Relaxed structures from a DFT study of these cases:
- the reaction Al* + F* + H(Me2amd)(g) → Al(Me2amd)* + HF(g) (Me2amd = N,N'-dimethylacetamidinate) at a top Al atom (originally bonded to 5 F) on α-AlF3(01-12) at its fivefold site
- the reaction Al(Me2amd)* + 2 F* → Al vacancy + AlF2(Me2amd)(g) (Me2amd = N,N'-dimethylacetamidinate) at a top Al atom (originally bonded to 5 F) on α-AlF3(01-12) at its fivefold site
- the reaction Al* + 3 F* → Al vacancy + AlF3(g) at a top Al atom (originally bonded to 5 F) on α-AlF3(01-12) at its fivefold site
- the reaction Al* + 3 F* + H(Me2amd)(g) → Al vacancy + AlF2(Me2amd)(g) + HF(g) (Me2amd = N,N'-dimethylacetamidinate) at a top Al atom (originally bonded to 5 F) on α-AlF3(01-12) at its fivefold site
- the vacancy left by removing a top Al atom (originally bonded to 5 F) and 3 F on α-AlF3(01-12) at its fivefold site
- the etch reaction AlF3(s) + H(Me2amd)(g) → AlF2(Me2amd)(g) + HF(g) (Me2amd = N,N'-dimethylacetamidinate) of bulk AlF3 (R-3c)
- a top Al atom (originally bonded to 5 F) carrying 1 Me2amd (the surface has 1 F fewer; Me2amd = N,N'-dimethylacetamidinate) on α-AlF3(01-12) at its fivefold site

They can include metastable forms and reference structures, such as a clean host or a free molecule. Learned potentials proposed many of the starting structures, and made any amorphous part.

A slab (Al48C4F143H9N2), relaxed in r2SCAN+rVV10 with the first 56 atoms held:
206
Lattice="13.872 0 0 0.5614 13.8607 0 0 0 30" pbc="T T F"
F 6.68 0.451 6
F 13.616 0.451 6.001
F 3.353 3.916 6
F 10.285 3.914 6.001
F 6.958 7.379 6.001
F 13.898 7.383 6
F 3.633 10.847 6
F 10.57 10.849 6
F 1.965 0.369 7.363
F 8.901 0.369 7.363
F 3.991 1.794 7.396
F 10.927 1.794 7.397
F 5.574 3.834 7.363
F 12.509 3.834 7.362
F 0.663 5.26 7.395
F 7.6 5.259 7.396
F 2.246 7.3 7.363
F 9.181 7.299 7.362
F 4.272 8.725 7.396
F 11.207 8.725 7.395
F 5.854 10.765 7.363
F 12.791 10.765 7.363
F 0.944 12.19 7.396
F 7.88 12.19 7.396
Al 0.153 0.141 7.579
Al 7.089 0.141 7.579
Al 3.762 3.606 7.579
Al 10.697 3.606 7.58
Al 0.434 7.072 7.579
Al 7.37 7.071 7.579
Al 4.042 10.536 7.579
Al 10.978 10.537 7.579
Al 3.605 0.18 7.966
Al 10.541 0.18 7.967
Al 0.277 3.646 7.966
Al 7.214 3.645 7.967
Al 3.886 7.111 7.966
Al 10.822 7.111 7.965
Al 0.559 10.576 7.966
Al 7.494 10.576 7.966
F 6.93 1.913 8.076
F 13.866 1.913 8.076
F 2.002 3.298 8.083
F 8.938 3.297 8.086
F 3.603 5.378 8.076
F 10.539 5.378 8.075
F 5.611 6.763 8.085
F 12.546 6.763 8.082
F 7.211 8.843 8.075
F 14.147 8.843 8.077
F 2.283 10.227 8.084
F 9.219 10.228 8.083
F 3.883 12.308 8.076
F 10.819 12.308 8.077
F 5.891 13.693 8.084
F 12.827 13.693 8.084
F 4.147 3.34 9.42
F 0.821 6.8 9.416
F 7.745 6.809 9.426
F 4.421 10.271 9.425
F 11.358 10.265 9.415
F 1.099 13.726 9.419
F 8.024 13.736 9.425
F 11.051 3.364 9.468
F 3.293 0.604 9.617
F 10.226 0.593 9.615
F 6.92 4.07 9.621
F 13.845 4.079 9.609
F 3.571 7.539 9.615
F 10.503 7.513 9.617
F 7.175 11.001 9.614
F 14.115 11.005 9.613
F 5.455 0.6 10.888
F 12.398 0.583 10.87
F 0.69 2.007 10.858
F 7.603 2.018 10.891
F 2.14 4.07 10.856
F 4.276 5.488 10.887
F 5.734 7.537 10.879
F 12.674 7.522 10.854
F 0.949 8.946 10.868
F 7.878 8.952 10.885
F 2.41 10.995 10.875
F 9.34 10.998 10.872
F 4.556 12.415 10.889
F 11.493 12.4 10.87
F 9.071 4.066 10.958
F 11.212 5.474 10.958
Al 0.274 0.276 11.13
Al 7.212 0.28 11.141
Al 3.883 3.745 11.133
Al 0.549 7.203 11.124
Al 7.488 7.21 11.142
Al 4.16 10.676 11.139
Al 11.094 10.668 11.128
Al 10.827 3.728 11.245
Al 10.682 0.267 11.349
Al 0.428 3.738 11.333
Al 4.023 7.217 11.349
Al 0.694 10.674 11.343
Al 7.629 10.68 11.349
Al 3.741 0.285 11.353
Al 7.355 3.75 11.363
Al 10.959 7.207 11.35
F 3.492 2.048 11.615
F 10.431 2.008 11.624
F 5.593 3.427 11.607
F 12.57 3.383 11.595
F 7.09 5.517 11.617
F 14.051 5.504 11.614
F 2.269 6.894 11.613
F 9.2 6.899 11.624
F 3.772 8.979 11.619
F 10.703 8.977 11.586
F 12.814 10.347 11.607
F 5.874 10.356 11.615
F 7.375 12.441 11.616
F 14.324 12.437 11.616
F 2.551 13.816 11.616
F 9.485 13.801 11.612
F 6.9 0.744 12.881
F 13.839 0.754 12.868
F 3.573 4.212 12.878
F 7.167 7.682 12.88
F 14.108 7.688 12.855
F 3.848 11.141 12.88
F 10.781 11.115 12.867
F 0.89 3.452 13.036
F 10.587 4.093 12.984
F 4.115 0.013 13.081
F 7.681 3.478 13.089
F 4.413 6.953 13.075
F 11.371 7.029 13.061
F 1.093 10.395 13.061
F 8.012 10.41 13.072
F 11.64 13.81 13.06
F 12.73 4.141 14.195
F 9.058 0.622 14.419
F 4.22 2.15 14.411
F 11.234 2.065 14.394
F 0.977 5.625 14.379
F 7.855 5.63 14.43
F 2.398 7.593 14.402
F 9.318 7.627 14.441
F 5.997 11.047 14.422
F 12.944 11.033 14.386
F 1.227 12.541 14.386
F 8.143 12.543 14.422
Al 0.364 0.419 14.513
Al 7.315 0.423 14.526
F 2.104 0.642 14.458
Al 3.964 3.883 14.524
F 5.709 4.086 14.504
Al 0.656 7.364 14.491
Al 7.582 7.361 14.526
F 4.542 9.087 14.451
F 11.494 9.083 14.475
Al 4.257 10.826 14.528
Al 11.196 10.809 14.514
Al 11.051 3.829 14.783
Al 0.498 3.88 14.83
Al 3.878 0.403 14.92
Al 10.831 0.381 14.892
Al 7.525 3.865 14.921
Al 4.155 7.339 14.908
Al 11.091 7.327 14.899
Al 0.828 10.804 14.889
Al 7.764 10.8 14.911
F 9.287 3.544 15.041
F 10.744 5.595 14.979
F 5.677 0.106 15.093
F 12.638 0.059 15.114
F 0.223 2.082 15.114
F 2.312 3.584 15.129
F 3.83 5.533 15.12
F 5.948 7.035 15.111
F 12.922 7.018 15.095
F 0.527 9.001 15.122
F 7.429 9.007 15.135
F 2.629 10.5 15.1
F 9.561 10.486 15.089
F 11.074 12.438 15.118
F 4.13 12.468 15.149
F 7.191 2.055 15.157
F 10.53 0.685 16.504
F 3.607 0.836 16.508
F 7.267 4.273 16.52
F 3.824 7.701 16.502
F 10.857 7.675 16.517
F 0.533 11.218 16.475
F 7.475 11.213 16.498
N 11.637 3.737 16.634
N 13.885 4.448 16.57
H 1.964 5.224 16.697
H 9.887 2.673 17.081
C 12.7 4.309 17.198
C 1.04 5.234 17.265
H 0.745 6.285 17.394
C 10.513 3.422 17.546
H 9.902 4.303 17.759
H 1.273 4.84 18.255
H 10.872 2.987 18.476
C 12.604 4.844 18.601
H 13.023 5.848 18.642
H 11.583 4.902 18.951
H 13.179 4.226 19.295

A slab (Al48C4F143H9N2), relaxed in r2SCAN+rVV10 with the first 56 atoms held:
206
Lattice="13.872 0 0 0.5614 13.8607 0 0 0 30" pbc="T T F"
F 6.68 0.451 6
F 13.616 0.451 6.001
F 3.353 3.916 6
F 10.285 3.914 6.001
F 6.958 7.379 6.001
F 13.898 7.383 6
F 3.633 10.847 6
F 10.57 10.849 6
F 1.965 0.369 7.363
F 8.901 0.369 7.363
F 3.991 1.794 7.396
F 10.927 1.794 7.397
F 5.574 3.834 7.363
F 12.509 3.834 7.362
F 0.663 5.26 7.395
F 7.6 5.259 7.396
F 2.246 7.3 7.363
F 9.181 7.299 7.362
F 4.272 8.725 7.396
F 11.207 8.725 7.395
F 5.854 10.765 7.363
F 12.791 10.765 7.363
F 0.944 12.19 7.396
F 7.88 12.19 7.396
Al 0.153 0.141 7.579
Al 7.089 0.141 7.579
Al 3.762 3.606 7.579
Al 10.697 3.606 7.58
Al 0.434 7.072 7.579
Al 7.37 7.071 7.579
Al 4.042 10.536 7.579
Al 10.978 10.537 7.579
Al 3.605 0.18 7.966
Al 10.541 0.18 7.967
Al 0.277 3.646 7.966
Al 7.214 3.645 7.967
Al 3.886 7.111 7.966
Al 10.822 7.111 7.965
Al 0.559 10.576 7.966
Al 7.494 10.576 7.966
F 6.93 1.913 8.076
F 13.866 1.913 8.076
F 2.002 3.298 8.083
F 8.938 3.297 8.086
F 3.603 5.378 8.076
F 10.539 5.378 8.075
F 5.611 6.763 8.085
F 12.546 6.763 8.082
F 7.211 8.843 8.075
F 14.147 8.843 8.077
F 2.283 10.227 8.084
F 9.219 10.228 8.083
F 3.883 12.308 8.076
F 10.819 12.308 8.077
F 5.891 13.693 8.084
F 12.827 13.693 8.084
F 4.141 3.338 9.416
F 0.815 6.806 9.422
F 7.747 6.81 9.426
F 4.421 10.269 9.424
F 11.355 10.262 9.42
F 1.097 13.728 9.42
F 8.029 13.728 9.415
F 11.052 3.364 9.469
F 3.284 0.605 9.613
F 10.223 0.6 9.611
F 6.927 4.079 9.617
F 13.852 4.07 9.615
F 3.572 7.54 9.614
F 10.51 7.519 9.619
F 7.18 10.997 9.616
F 14.117 10.998 9.616
F 5.454 0.595 10.859
F 12.397 0.586 10.866
F 0.692 2.007 10.875
F 7.607 2.016 10.87
F 2.14 4.068 10.876
F 4.278 5.487 10.873
F 11.216 5.477 10.943
F 5.736 7.537 10.88
F 12.674 7.527 10.874
F 0.947 8.947 10.886
F 7.88 8.95 10.89
F 2.409 10.992 10.881
F 9.342 10.993 10.884
F 4.554 12.41 10.876
F 11.489 12.4 10.857
F 9.076 4.067 10.976
Al 0.274 0.276 11.134
Al 7.209 0.279 11.124
Al 3.885 3.743 11.13
Al 0.551 7.202 11.138
Al 7.488 7.208 11.144
Al 4.16 10.673 11.138
Al 11.096 10.668 11.134
Al 10.834 3.733 11.247
Al 3.741 0.281 11.341
Al 10.68 0.268 11.336
Al 4.024 7.213 11.348
Al 0.428 3.738 11.35
Al 7.354 3.747 11.354
Al 10.96 7.205 11.358
Al 0.695 10.675 11.351
Al 7.63 10.678 11.352
F 3.494 2.043 11.612
F 10.43 2.011 11.624
F 5.595 3.416 11.582
F 12.571 3.384 11.606
F 7.09 5.515 11.616
F 14.047 5.504 11.617
F 2.271 6.89 11.612
F 9.202 6.896 11.621
F 3.773 8.977 11.617
F 10.708 8.977 11.606
F 5.876 10.356 11.619
F 12.814 10.353 11.616
F 7.378 12.44 11.612
F 14.322 12.437 11.617
F 2.552 13.811 11.614
F 9.482 13.804 11.601
F 6.877 0.748 12.854
F 13.83 0.74 12.875
F 3.614 4.215 12.87
F 7.175 7.677 12.884
F 14.115 7.675 12.873
F 3.855 11.141 12.879
F 10.789 11.138 12.878
F 10.638 4.134 12.987
F 11.646 13.78 13.038
F 0.853 3.461 13.062
F 7.642 3.462 13.074
F 4.415 6.946 13.07
F 11.36 6.994 13.076
F 1.089 10.411 13.076
F 8.013 10.405 13.08
F 4.698 13.857 13.057
F 11.272 2.061 14.215
F 9.049 0.604 14.334
F 2.122 0.633 14.399
F 4.294 2.135 14.374
F 12.747 4.125 14.434
F 0.981 5.618 14.403
F 7.854 5.613 14.445
F 2.399 7.592 14.414
F 9.324 7.589 14.43
F 4.539 9.081 14.418
F 12.946 11.046 14.411
F 1.213 12.547 14.436
F 8.146 12.537 14.399
Al 0.376 0.426 14.52
Al 7.299 0.412 14.489
Al 4 3.876 14.519
F 5.733 4.099 14.535
Al 0.657 7.344 14.517
Al 7.588 7.349 14.53
F 11.477 9.09 14.473
Al 4.255 10.816 14.527
Al 11.207 10.83 14.523
F 6.002 11.03 14.457
Al 10.828 0.455 14.83
Al 11.008 3.765 14.785
Al 3.885 0.403 14.887
F 9.244 3.466 14.937
Al 7.518 3.843 14.917
Al 0.59 3.865 14.899
Al 4.154 7.33 14.907
Al 11.089 7.298 14.905
Al 0.831 10.793 14.912
Al 7.77 10.796 14.915
F 5.678 0.069 15.078
F 12.621 0.108 15.126
F 0.272 2.059 15.148
F 2.389 3.52 15.071
F 3.841 5.532 15.113
F 10.749 5.535 15.061
F 5.956 7.04 15.107
F 12.91 7.008 15.103
F 0.52 8.994 15.127
F 7.466 9.002 15.149
F 2.63 10.495 15.112
F 9.58 10.533 15.11
F 4.126 12.464 15.128
F 11.108 12.499 15.147
F 7.179 2.022 15.156
F 3.605 0.833 16.471
F 7.33 4.214 16.535
F 0.451 4.283 16.508
F 3.865 7.743 16.494
F 10.826 7.686 16.508
F 0.523 11.2 16.499
F 7.526 11.244 16.504
N 10.398 1.055 16.573
N 11.267 3.248 16.632
H 9.52 13.371 16.636
H 12.079 5.167 16.905
C 10.804 2.159 17.238
C 9.531 0.132 17.327
C 11.68 4.361 17.508
H 8.814 0.667 17.948
H 10.652 13.294 17.956
H 10.833 4.751 18.078
H 12.481 4.07 18.184
C 10.703 2.158 18.738
H 10.633 1.156 19.145
H 9.823 2.724 19.056
H 11.567 2.646 19.178
